Relaxed structures from a DFT study of As on Ge's site next to P on Ge's site in Ge (Fd-3m)

They can include metastable forms and reference structures, such as a clean host or a free molecule. Learned potentials proposed many of the starting structures, and made any amorphous part.

A periodic cell (AsGe254P, charge +2), relaxed in r2SCAN:
256
Lattice="-11.352 11.352 11.352 11.352 -11.352 11.352 11.352 11.352 -11.352" pbc="T T T"
Ge 12.771 9.929 -9.93
Ge 9.928 12.772 -9.929
Ge 8.52 8.521 -8.514
Ge 7.098 7.1 -7.096
Ge 9.941 9.943 -7.091
Ge 14.185 5.675 -5.672
Ge 11.351 8.512 -5.678
Ge 8.51 11.352 -5.677
Ge 5.674 14.187 -5.672
Ge 12.764 4.256 -4.251
Ge 9.931 7.093 -4.259
Ge 15.607 7.091 -4.256
Ge 7.091 9.932 -4.259
Ge 12.763 9.924 -4.25
Ge 4.254 12.765 -4.251
Ge 9.923 12.764 -4.25
Ge 7.09 15.608 -4.256
Ge 5.675 5.676 -2.852
Ge 14.188 2.841 -2.836
Ge 11.344 5.679 -2.831
Ge 8.518 8.519 -2.845
Ge 5.678 11.345 -2.83
Ge 11.35 11.351 -2.837
Ge 2.839 14.189 -2.836
Ge 18.448 1.419 -1.418
Ge 9.924 4.247 -1.411
Ge 4.254 4.256 -1.441
Ge 15.609 4.257 -1.419
Ge 7.093 7.094 -1.436
Ge 12.772 7.093 -1.418
Ge 4.245 9.925 -1.411
Ge 9.931 9.933 -1.418
Ge 7.091 12.773 -1.418
Ge 4.255 15.61 -1.419
Ge 1.418 18.449 -1.418
Ge 2.827 0.005 0.007
Ge 19.864 -0.001 0.001
Ge 0.003 2.828 0.007
Ge 5.655 2.827 -0.022
Ge 11.357 2.838 0.001
Ge 17.025 2.836 -0.001
Ge 2.826 5.657 -0.021
Ge 8.511 5.705 0.002
Ge 14.193 5.677 0
Ge 5.703 8.513 0.002
Ge 11.358 8.519 -0.005
Ge 2.837 11.358 0.001
Ge 8.518 11.359 -0.005
Ge 5.675 14.194 0
Ge 2.835 17.027 -0.001
Ge -0.002 19.865 0.001
Ge 18.447 -1.417 1.422
Ge 4.276 1.412 1.427
Ge 9.939 1.413 1.408
Ge 15.609 1.415 1.416
Ge 7.12 4.203 1.393
Ge 1.411 4.278 1.427
Ge 12.778 4.255 1.418
Ge 18.442 4.257 1.418
Ge 4.202 7.12 1.394
Ge 9.95 7.094 1.42
Ge 1.412 9.939 1.408
Ge 7.093 9.95 1.42
Ge 4.253 12.779 1.418
Ge 1.413 15.61 1.415
Ge -1.418 18.448 1.422
Ge 4.256 18.443 1.418
Ge 14.187 -2.837 2.84
Ge 0.011 0.012 2.831
Ge 5.677 -0.023 2.836
Ge 11.352 0 2.842
Ge 17.026 0 2.838
Ge 2.846 2.847 2.838
Ge 14.193 2.835 2.838
Ge 19.857 2.837 2.837
Ge -0.024 5.678 2.836
Ge 11.365 5.676 2.839
Ge 8.511 8.512 2.81
Ge 11.344 11.345 2.835
Ge -0.001 11.353 2.842
Ge 5.675 11.366 2.839
Ge -2.838 14.188 2.84
Ge 2.834 14.194 2.838
Ge -0.002 17.027 2.838
Ge 2.836 19.858 2.837
Ge 8.535 2.827 2.858
As 5.65 5.65 2.864
Ge 2.826 8.536 2.858
Ge 7.086 1.412 4.236
Ge 1.41 7.088 4.237
Ge 12.765 -4.253 4.256
Ge 4.255 -1.432 4.258
Ge 9.924 -1.414 4.254
Ge 15.607 -1.419 4.256
Ge 1.424 1.425 4.289
Ge 12.775 1.417 4.256
Ge 18.442 1.418 4.258
P 4.248 4.25 4.265
Ge -1.433 4.256 4.258
Ge 9.954 4.256 4.259
Ge 15.609 4.256 4.258
Ge 7.119 7.121 4.311
Ge 12.778 7.097 4.26
Ge -1.415 9.926 4.254
Ge 9.924 9.925 4.268
Ge 4.254 9.955 4.259
Ge -4.254 12.767 4.256
Ge 1.416 12.776 4.256
Ge 7.095 12.779 4.26
Ge -1.42 15.609 4.256
Ge 4.255 15.61 4.258
Ge 1.417 18.443 4.258
Ge 8.514 -5.677 5.678
Ge 5.676 -2.845 5.677
Ge 11.346 -2.834 5.677
Ge 17.027 -2.837 5.673
Ge 2.835 -0.018 5.678
Ge 8.506 0.005 5.686
Ge 14.191 -0.002 5.677
Ge -0.019 2.836 5.678
Ge 5.674 2.848 5.666
Ge 11.362 2.832 5.682
Ge -2.847 5.677 5.678
Ge 2.845 5.676 5.668
Ge 8.534 5.657 5.688
Ge 14.193 5.677 5.679
Ge -5.679 8.515 5.678
Ge 0.003 8.508 5.686
Ge 5.655 8.536 5.688
Ge 11.357 8.514 5.676
Ge -2.835 11.347 5.677
Ge 2.831 11.363 5.682
Ge 8.512 11.358 5.676
Ge -0.003 14.192 5.677
Ge 5.675 14.194 5.679
Ge -2.838 17.029 5.673
Ge 7.098 -7.094 7.1
Ge 9.931 -4.255 7.096
Ge 15.605 -4.255 7.087
Ge 7.091 -1.423 7.094
Ge 12.767 -1.416 7.093
Ge 4.225 1.425 7.089
Ge 9.934 1.42 7.095
Ge 1.424 4.225 7.089
Ge 7.086 4.278 7.102
Ge 12.775 4.258 7.097
Ge -7.095 7.099 7.1
Ge -1.424 7.092 7.094
Ge 4.276 7.088 7.103
Ge 9.938 7.106 7.101
Ge -4.256 9.932 7.095
Ge 1.418 9.935 7.095
Ge 7.105 9.94 7.102
Ge -1.418 12.769 7.093
Ge 4.257 12.776 7.097
Ge -4.257 15.607 7.087
Ge 8.517 -8.515 8.519
Ge 5.675 -5.677 8.515
Ge 11.351 -5.679 8.513
Ge 2.839 -2.841 8.514
Ge 8.513 -2.839 8.515
Ge 14.189 -2.838 8.508
Ge 5.682 0.012 8.502
Ge 11.351 -0.001 8.516
Ge -2.842 2.84 8.514
Ge 2.835 2.836 8.533
Ge 8.506 2.828 8.509
Ge -5.678 5.676 8.515
Ge 0.011 5.684 8.502
Ge 5.677 5.678 8.538
Ge 11.352 5.673 8.515
Ge -8.516 8.518 8.519
Ge -2.84 8.514 8.515
Ge 2.827 8.508 8.51
Ge 8.514 8.515 8.52
Ge -5.68 11.351 8.513
Ge -0.003 11.353 8.516
Ge 5.672 11.353 8.515
Ge 11.35 11.351 8.514
Ge -2.84 14.19 8.508
Ge 12.77 -9.932 9.931
Ge 9.937 -7.092 9.941
Ge 7.091 -4.256 9.931
Ge 12.764 -4.246 9.927
Ge 4.252 -1.409 9.924
Ge 9.928 -1.416 9.93
Ge 1.411 1.413 9.942
Ge 7.091 1.42 9.937
Ge 12.767 1.422 9.931
Ge -1.411 4.253 9.924
Ge 4.255 4.256 9.946
Ge 9.924 4.26 9.928
Ge -4.257 7.092 9.931
Ge 1.419 7.092 9.937
Ge 7.1 7.101 9.946
Ge -7.093 9.938 9.941
Ge -1.417 9.93 9.931
Ge 4.259 9.926 9.928
Ge 9.935 9.936 9.937
Ge -4.247 12.765 9.926
Ge 1.42 12.769 9.931
Ge 5.675 -2.831 11.345
Ge 11.346 2.837 11.348
Ge -2.832 5.677 11.345
Ge 2.836 11.347 11.348
Ge 8.507 -5.677 11.351
Ge 11.345 -2.837 11.351
Ge 2.839 0 11.355
Ge 8.513 -0.001 11.353
Ge -0.001 2.84 11.355
Ge 5.676 2.837 11.36
Ge 2.836 5.677 11.36
Ge 8.514 5.675 11.358
Ge -5.678 8.509 11.35
Ge -0.002 8.514 11.353
Ge 5.674 8.516 11.358
Ge -2.838 11.346 11.351
Ge 4.257 -4.252 12.767
Ge 9.92 -4.251 12.765
Ge 1.42 -1.42 12.774
Ge 7.091 -1.417 12.77
Ge -1.421 1.421 12.774
Ge 4.255 1.418 12.775
Ge 9.931 1.419 12.769
Ge -4.254 4.258 12.767
Ge 1.417 4.256 12.775
Ge 7.095 4.257 12.775
Ge -1.418 7.092 12.77
Ge 4.256 7.096 12.775
Ge -4.252 9.921 12.765
Ge 1.418 9.932 12.769
Ge 5.673 -5.674 14.189
Ge 2.84 -2.837 14.19
Ge 8.507 -2.836 14.191
Ge 5.675 -0.001 14.191
Ge -2.838 2.842 14.19
Ge 2.833 2.835 14.191
Ge -5.675 5.674 14.189
Ge -0.002 5.676 14.191
Ge 5.677 5.678 14.192
Ge -2.838 8.508 14.191
Ge 7.089 -4.256 15.609
Ge 4.257 -1.419 15.61
Ge 1.412 1.414 15.611
Ge -1.42 4.258 15.61
Ge 4.255 4.256 15.608
Ge -4.257 7.091 15.609
Ge 2.836 -0.002 17.026
Ge -0.003 2.837 17.026
Ge 5.675 2.835 17.024
Ge 2.834 5.677 17.024
Ge 1.42 -1.416 18.45
Ge -1.418 1.422 18.45
Ge 4.257 1.417 18.442
Ge 1.416 4.258 18.442
Ge 2.831 2.832 19.855

A periodic cell (AsGe254P, charge +1, net moment 1 μB), relaxed in r2SCAN:
256
Lattice="-11.352 11.352 11.352 11.352 -11.352 11.352 11.352 11.352 -11.352" pbc="T T T"
Ge 9.952 12.724 -9.885
Ge 8.513 8.513 -8.513
Ge 7.091 7.094 -7.093
Ge 9.929 9.92 -7.082
Ge 8.513 5.676 -5.676
Ge 5.673 8.513 -5.675
Ge 11.353 8.506 -5.667
Ge 8.513 11.352 -5.674
Ge 5.681 14.191 -5.682
Ge 7.096 4.256 -4.257
Ge 12.766 4.255 -4.256
Ge 4.254 7.092 -4.253
Ge 9.931 7.09 -4.252
Ge 15.591 7.105 -4.266
Ge 7.091 9.931 -4.256
Ge 12.765 9.932 -4.251
Ge 4.259 12.77 -4.261
Ge 9.929 12.77 -4.252
Ge 7.094 15.608 -4.255
Ge 2.834 2.844 -2.822
Ge 5.68 5.677 -2.839
Ge 11.35 5.673 -2.835
Ge 17.001 5.687 -2.848
Ge 8.513 8.515 -2.838
Ge 14.182 8.516 -2.833
Ge 5.667 11.344 -2.838
Ge 11.349 11.353 -2.834
Ge 2.84 14.19 -2.842
Ge 8.51 14.188 -2.835
Ge 18.463 1.449 -1.404
Ge 4.268 4.255 -1.417
Ge 9.932 4.256 -1.417
Ge 15.599 4.26 -1.422
Ge 7.096 7.096 -1.417
Ge 12.766 7.094 -1.416
Ge 4.243 9.921 -1.417
Ge 9.93 9.932 -1.417
Ge 1.421 12.774 -1.419
Ge 7.088 12.765 -1.419
Ge 4.257 15.608 -1.421
Ge 2.869 -0.032 0.034
Ge 8.517 0.001 -0.002
Ge 14.188 -0.001 -0.001
As 0.021 2.816 0.022
Ge 5.685 2.836 0.002
Ge 11.351 2.839 0
Ge 17.012 2.839 0
Ge 2.834 5.66 -0.006
Ge 8.516 5.68 0.002
Ge 14.185 5.677 0.003
Ge -0.001 8.529 0
Ge 5.669 8.508 -0.001
Ge 11.349 8.515 0.002
Ge 8.509 11.349 0
Ge 2.838 11.354 -0.001
Ge -0.001 14.19 0
Ge 5.675 14.188 -0.002
Ge 2.837 17.025 -0.002
Ge 0.001 19.856 0.002
Ge 12.77 -1.42 1.42
Ge 18.452 -1.411 1.422
Ge 4.281 1.411 1.427
Ge 9.933 1.421 1.417
Ge 15.601 1.416 1.422
Ge 7.099 4.26 1.421
Ge 12.768 4.258 1.422
Ge 4.249 7.089 1.422
Ge 9.932 7.101 1.426
Ge 1.421 9.94 1.422
Ge 7.09 9.93 1.42
Ge -1.42 12.774 1.422
Ge 4.258 12.771 1.42
Ge 9.932 12.769 1.417
Ge 1.417 15.609 1.417
Ge -1.423 18.443 1.421
Ge 4.258 18.441 1.414
Ge 1.426 21.26 1.427
Ge 1.466 4.237 1.467
Ge 14.19 -2.838 2.839
Ge 5.691 -0.008 2.846
Ge 11.353 0.004 2.835
Ge 17.026 0.001 2.837
Ge -2.823 2.844 2.835
Ge 8.517 2.841 2.838
Ge 14.188 2.839 2.839
Ge -0.007 5.66 2.835
Ge 5.677 5.676 2.839
Ge 11.351 5.68 2.841
Ge 2.836 8.515 2.837
Ge 8.513 8.523 2.847
Ge -0.002 11.354 2.839
Ge 5.676 11.351 2.839
Ge 11.35 11.351 2.837
Ge -2.843 14.19 2.841
Ge 2.834 14.189 2.835
Ge 8.512 14.188 2.834
Ge -0.003 17.025 2.838
Ge 5.673 17.024 2.831
Ge 2.845 19.851 2.846
Ge 0.033 -0.031 2.87
Ge 2.869 2.804 2.87
Ge 18.452 1.416 4.25
Ge 15.621 4.256 4.244
Ge 1.421 7.089 4.25
Ge -1.418 9.921 4.244
Ge 12.768 -4.258 4.257
Ge 4.257 -1.419 4.258
Ge 9.93 -1.412 4.251
Ge 15.608 -1.42 4.258
Ge 1.426 1.411 4.282
Ge 7.1 1.424 4.259
Ge 12.77 1.418 4.259
Ge -1.418 4.255 4.269
Ge 4.269 4.261 4.27
Ge 9.934 4.259 4.258
Ge -4.254 7.092 4.255
Ge 7.095 7.098 4.259
Ge 12.771 7.099 4.26
Ge 4.257 9.934 4.258
Ge 9.934 9.946 4.27
Ge -4.262 12.77 4.26
Ge 1.419 12.771 4.259
Ge 7.095 12.773 4.257
Ge -1.422 15.608 4.258
Ge 4.25 15.611 4.251
Ge 1.413 18.441 4.259
Ge 14.171 -5.674 5.695
Ge 5.674 -2.836 5.675
Ge 11.354 -2.827 5.666
Ge 2.846 -0.008 5.692
Ge 8.518 0.007 5.674
Ge 14.19 -0.001 5.677
Ge 0.001 2.836 5.686
Ge 5.684 2.837 5.684
Ge 11.353 2.84 5.676
Ge -2.84 5.677 5.681
Ge 2.838 5.676 5.678
Ge 8.513 5.676 5.676
Ge 14.198 5.677 5.668
Ge -5.676 8.513 5.674
Ge -0.002 8.508 5.67
Ge 5.676 8.517 5.677
Ge 11.35 8.52 5.682
Ge -2.839 11.344 5.668
Ge 2.838 11.351 5.677
Ge 8.512 11.37 5.695
Ge -5.682 14.191 5.682
Ge -0.002 14.188 5.676
Ge 5.665 14.187 5.666
Ge 2.83 17.024 5.674
Ge 7.064 -7.058 7.065
Ge 12.741 -7.11 7.112
Ge 9.895 -4.227 7.065
Ge 7.085 -1.401 7.086
Ge 12.768 -1.419 7.096
Ge 4.258 1.424 7.101
Ge 9.935 1.423 7.096
Ge 1.42 4.26 7.1
Ge 7.099 4.259 7.1
Ge 12.777 4.257 7.089
Ge -7.094 7.094 7.092
Ge -1.418 7.096 7.097
Ge 4.258 7.098 7.096
Ge 9.934 7.094 7.095
Ge -4.257 9.931 7.092
Ge 1.419 9.93 7.091
Ge 7.098 9.935 7.099
Ge -1.42 12.765 7.089
Ge 4.256 12.773 7.096
Ge 8.49 -8.452 8.491
Ge 11.289 -5.652 8.491
Ge 14.171 -2.857 8.513
Ge 8.503 -2.812 8.504
Ge 5.673 0.007 8.519
Ge 11.354 0.005 8.513
Ge 2.837 2.841 8.518
Ge 8.516 2.839 8.517
Ge -5.677 5.676 8.514
Ge 0.001 5.68 8.517
Ge 5.675 5.676 8.514
Ge 11.353 5.674 8.511
Ge -8.514 8.513 8.514
Ge -2.839 8.515 8.514
Ge 2.846 8.523 8.514
Ge 8.512 8.509 8.513
Ge -0.001 11.349 8.51
Ge -5.675 11.352 8.514
Ge 5.694 11.37 8.513
Ge 11.345 11.355 8.53
Ge -2.836 14.188 8.511
Ge 2.833 14.188 8.513
P 9.815 -6.977 9.815
Ge 12.741 -4.274 9.948
Ge 7.064 -4.227 9.896
Ge 4.25 -1.412 9.931
Ge 9.929 -1.409 9.93
Ge 1.417 1.421 9.934
Ge 7.095 1.423 9.936
Ge -1.418 4.256 9.933
Ge 4.257 4.259 9.935
Ge 9.934 4.258 9.935
Ge -4.253 7.09 9.932
Ge 1.425 7.101 9.933
Ge 7.094 7.094 9.935
Ge 12.772 7.091 9.93
Ge -7.083 9.92 9.929
Ge -1.418 9.932 9.931
Ge 4.269 9.946 9.934
Ge 9.934 9.921 9.935
Ge -4.253 12.77 9.93
Ge 1.416 12.769 9.933
Ge -9.886 12.724 9.953
Ge 8.49 -5.653 11.29
Ge 8.529 11.355 11.346
Ge 5.665 -2.827 11.355
Ge 2.834 0.004 11.354
Ge 8.512 0.005 11.355
Ge -0.001 2.839 11.352
Ge 5.675 2.84 11.354
Ge -2.836 5.673 11.351
Ge 2.84 5.68 11.352
Ge 8.51 5.674 11.354
Ge -5.668 8.506 11.354
Ge 0.001 8.515 11.35
Ge 5.681 8.52 11.351
Ge 7.111 -7.11 12.742
Ge 9.947 -4.274 12.742
Ge 4.256 -4.258 12.769
Ge 1.419 -1.42 12.771
Ge 7.095 -1.419 12.769
Ge 4.258 1.418 12.771
Ge -4.257 4.255 12.767
Ge 1.421 4.258 12.769
Ge 7.088 4.257 12.778
Ge -1.417 7.094 12.767
Ge 4.259 7.099 12.772
Ge -4.252 9.932 12.766
Ge 5.694 -5.674 14.172
Ge 8.512 -2.857 14.172
Ge 2.838 -2.838 14.191
Ge 5.676 -0.001 14.191
Ge 2.838 2.839 14.188
Ge 0.002 5.677 14.186
Ge 5.667 5.677 14.199
Ge -2.834 8.516 14.183
Ge 4.257 -1.42 15.609
Ge 1.421 1.416 15.602
Ge -1.422 4.26 15.6
Ge 4.243 4.256 15.622
Ge -4.267 7.105 15.592
Ge 2.836 0.001 17.027
Ge -0.001 2.839 17.013
Ge -2.849 5.687 17.002
Ge 1.421 -1.411 18.453
Ge -1.405 1.449 18.464
Ge 4.249 1.416 18.453

A periodic cell (AsGe254P), relaxed in r2SCAN:
256
Lattice="-11.352 11.352 11.352 11.352 -11.352 11.352 11.352 11.352 -11.352" pbc="T T T"
Ge 8.514 8.513 -8.511
Ge 7.092 7.094 -7.091
Ge 12.767 7.089 -7.09
Ge 9.932 9.927 -7.088
Ge 7.109 12.768 -7.107
Ge 8.512 5.674 -5.674
Ge 5.672 8.512 -5.674
Ge 11.35 8.51 -5.672
Ge 8.514 11.349 -5.674
Ge 5.686 14.193 -5.688
Ge 7.092 4.256 -4.254
Ge 12.77 4.254 -4.256
Ge 4.252 7.09 -4.252
Ge 9.932 7.093 -4.255
Ge 15.604 7.094 -4.255
Ge 7.092 9.93 -4.256
Ge 12.767 9.929 -4.251
Ge 4.265 12.774 -4.265
Ge 9.931 12.769 -4.254
Ge 2.823 2.822 -2.8
Ge 5.675 5.673 -2.835
Ge 11.352 5.676 -2.838
Ge 8.512 8.512 -2.836
Ge 14.185 8.514 -2.835
Ge 5.67 11.345 -2.839
Ge 11.349 11.352 -2.835
Ge 2.842 14.189 -2.842
Ge 8.511 14.187 -2.837
Ge 7.096 1.417 -1.419
Ge 18.47 1.432 -1.392
Ge 4.259 4.253 -1.414
Ge 9.931 4.26 -1.422
Ge 15.607 4.264 -1.425
Ge 1.405 7.07 -1.392
Ge 7.092 7.093 -1.417
Ge 12.77 7.094 -1.415
Ge 4.242 9.922 -1.422
Ge 9.93 9.932 -1.417
Ge 1.419 12.77 -1.421
Ge 7.09 12.766 -1.419
Ge 4.257 15.607 -1.42
Ge 1.42 18.445 -1.419
Ge 1.425 1.411 -1.336
Ge 2.86 -0.023 0.03
Ge 8.516 0 -0.001
Ge 14.19 0 -0.001
Ge 19.903 0.014 0.016
Ge 5.679 2.834 0.004
Ge 11.353 2.845 -0.007
Ge 17.02 2.839 -0.001
Ge 2.823 5.638 0.016
Ge 8.514 5.678 0.003
Ge 14.19 5.677 0.003
Ge 5.662 8.502 -0.002
Ge 11.35 8.514 0.002
Ge 8.508 11.347 0.001
Ge 2.836 11.351 -0.001
Ge 5.675 14.188 0
Ge 2.837 17.025 -0.001
Ge 0.003 19.862 0.004
Ge 12.772 -1.419 1.419
Ge 18.461 -1.407 1.422
Ge -1.337 1.412 1.427
Ge 4.277 1.406 1.433
Ge 9.933 1.43 1.408
Ge 15.607 1.419 1.42
Ge 1.425 4.174 1.427
Ge 18.47 4.231 1.407
Ge 7.096 4.257 1.422
Ge 12.77 4.26 1.421
Ge -1.394 7.071 1.407
Ge 4.244 7.08 1.422
Ge 9.932 7.099 1.425
Ge 1.418 9.933 1.42
Ge 7.086 9.924 1.416
Ge -1.423 12.77 1.421
Ge 4.256 12.769 1.419
Ge 9.929 12.77 1.42
Ge 1.406 15.608 1.408
Ge 7.095 15.606 1.419
Ge -1.421 18.445 1.421
Ge 4.26 18.441 1.417
Ge 1.431 21.263 1.433
Ge 5.69 -0.01 2.848
Ge 11.354 0.017 2.821
Ge 17.03 0.001 2.837
Ge -2.801 2.822 2.825
Ge 8.516 2.84 2.839
Ge 14.19 2.839 2.838
Ge 0.014 5.638 2.825
Ge 5.676 5.675 2.841
Ge 11.352 5.68 2.843
Ge 2.835 8.51 2.837
Ge 8.511 8.519 2.845
Ge 14.187 8.513 2.844
Ge 5.676 11.346 2.837
Ge -0.002 11.351 2.838
Ge -2.844 14.189 2.843
Ge 2.819 14.187 2.821
Ge 8.512 14.187 2.84
Ge -0.003 17.025 2.839
Ge 5.675 17.025 2.835
Ge 2.846 19.85 2.848
Ge 0.028 -0.023 2.861
Ge 2.86 2.809 2.861
Ge 9.93 -1.392 4.23
Ge 15.618 4.261 4.244
Ge 1.42 7.08 4.245
Ge -1.424 9.922 4.244
Ge 4.228 15.611 4.23
Ge 12.769 -4.25 4.256
Ge 4.261 -1.424 4.263
Ge 15.61 -1.418 4.257
Ge 1.431 1.406 4.279
Ge 7.099 1.421 4.262
Ge 12.772 1.42 4.258
Ge -1.416 4.253 4.261
Ge 4.262 4.257 4.264
Ge 9.934 4.258 4.259
Ge -4.254 7.09 4.254
Ge 7.095 7.096 4.261
Ge 12.767 7.103 4.267
Ge 4.255 9.931 4.257
Ge 9.928 9.947 4.268
Ge -4.266 12.774 4.267
Ge 1.417 12.769 4.258
Ge 7.087 12.772 4.256
Ge -1.422 15.607 4.259
Ge 11.351 -2.797 5.635
Ge 5.634 14.19 5.635
Ge 8.508 -5.671 5.68
Ge 14.169 -5.676 5.696
Ge 5.678 -2.842 5.68
Ge 2.847 -0.01 5.692
Ge 8.516 0.003 5.676
Ge 14.195 0.002 5.678
Ge 0.003 2.834 5.681
Ge 5.679 2.838 5.68
Ge 11.353 2.838 5.676
Ge -2.837 5.673 5.677
Ge 2.84 5.675 5.678
Ge 8.514 5.677 5.678
Ge 14.195 5.678 5.671
Ge -5.675 8.512 5.673
Ge -0.004 8.502 5.664
Ge 5.677 8.517 5.678
Ge 11.348 8.526 5.688
Ge -2.841 11.345 5.671
Ge 2.835 11.346 5.678
Ge 8.513 11.371 5.696
Ge -5.69 14.193 5.688
Ge -0.002 14.188 5.676
Ge 2.833 17.025 5.676
Ge 9.941 -4.211 7.05
Ge 7.048 15.6 7.05
Ge 12.757 -7.121 7.12
Ge 7.095 -1.415 7.097
Ge 12.769 -1.418 7.089
Ge 4.26 1.421 7.101
Ge 9.935 1.419 7.096
Ge -4.256 4.256 7.094
Ge 1.42 4.258 7.098
Ge 7.096 4.257 7.097
Ge 12.775 4.257 7.092
Ge -7.093 7.094 7.094
Ge -1.419 7.093 7.094
Ge 4.259 7.096 7.096
Ge 9.933 7.097 7.098
Ge -4.257 9.93 7.094
Ge 1.415 9.924 7.087
Ge 7.098 9.936 7.1
Ge -7.108 12.768 7.111
Ge -1.42 12.766 7.092
Ge 4.255 12.772 7.089
Ge 5.678 -5.671 8.51
Ge 11.327 -5.64 8.479
Ge 14.169 -2.857 8.514
Ge 8.508 -2.842 8.51
Ge 5.675 0.003 8.517
Ge 11.353 -0.002 8.513
Ge 2.837 2.84 8.517
Ge 8.512 2.836 8.514
Ge -5.675 5.674 8.514
Ge 0.002 5.678 8.515
Ge 5.677 5.677 8.516
Ge 11.354 5.675 8.513
Ge -8.512 8.513 8.516
Ge -2.838 8.512 8.514
Ge 2.843 8.519 8.513
Ge 8.515 8.514 8.517
Ge -5.676 11.349 8.515
Ge 0 11.347 8.51
Ge 5.694 11.371 8.514
Ge -2.838 14.187 8.513
Ge 2.838 14.187 8.514
Ge 8.477 14.214 8.479
P 9.302 -6.466 9.304
Ge 7.048 -4.211 9.942
Ge 4.228 -1.392 9.932
Ge 9.925 -1.419 9.927
Ge 1.406 1.43 9.934
Ge 7.095 1.419 9.937
Ge -1.423 4.26 9.933
Ge 4.257 4.258 9.935
Ge 9.928 4.257 9.93
Ge -4.256 7.093 9.933
Ge 1.423 7.099 9.933
Ge 7.096 7.097 9.935
Ge -7.09 9.927 9.934
Ge -1.418 9.932 9.932
Ge 4.266 9.947 9.93
Ge 9.936 9.93 9.938
Ge 1.418 12.769 9.931
As 11.268 -8.43 11.269
Ge 8.477 -5.64 11.329
Ge 11.344 2.836 11.345
Ge 5.686 8.527 11.349
Ge 5.634 -2.797 11.352
Ge 11.349 -2.831 11.351
Ge 2.819 0.017 11.355
Ge 8.512 -0.002 11.355
Ge -0.008 2.845 11.354
Ge 5.675 2.838 11.354
Ge -2.84 5.676 11.354
Ge 2.842 5.68 11.353
Ge 8.511 5.675 11.355
Ge -5.673 8.51 11.352
Ge 0.001 8.514 11.352
Ge 4.255 -4.25 12.771
Ge 1.417 -1.419 12.774
Ge 7.087 -1.418 12.771
Ge 4.256 1.42 12.774
Ge 1.419 4.26 12.772
Ge 7.09 4.257 12.777
Ge -1.417 7.094 12.771
Ge 4.265 7.103 12.768
Ge -4.253 9.929 12.769
Ge 5.694 -5.676 14.171
Ge 8.513 -2.857 14.171
Ge -0.002 0 14.192
Ge 5.676 0.002 14.196
Ge 2.836 2.839 14.192
Ge 0.001 5.677 14.192
Ge 5.67 5.678 14.197
Ge -2.836 8.514 14.187
Ge 2.843 8.513 14.189
Ge 4.255 -1.418 15.612
Ge 1.418 1.419 15.609
Ge -1.427 4.264 15.609
Ge 4.242 4.261 15.62
Ge -4.257 7.094 15.605
Ge 2.835 0.001 17.032
Ge -0.003 2.839 17.021
Ge 1.421 -1.407 18.463
Ge -1.394 1.432 18.472
Ge 0.014 0.014 19.904
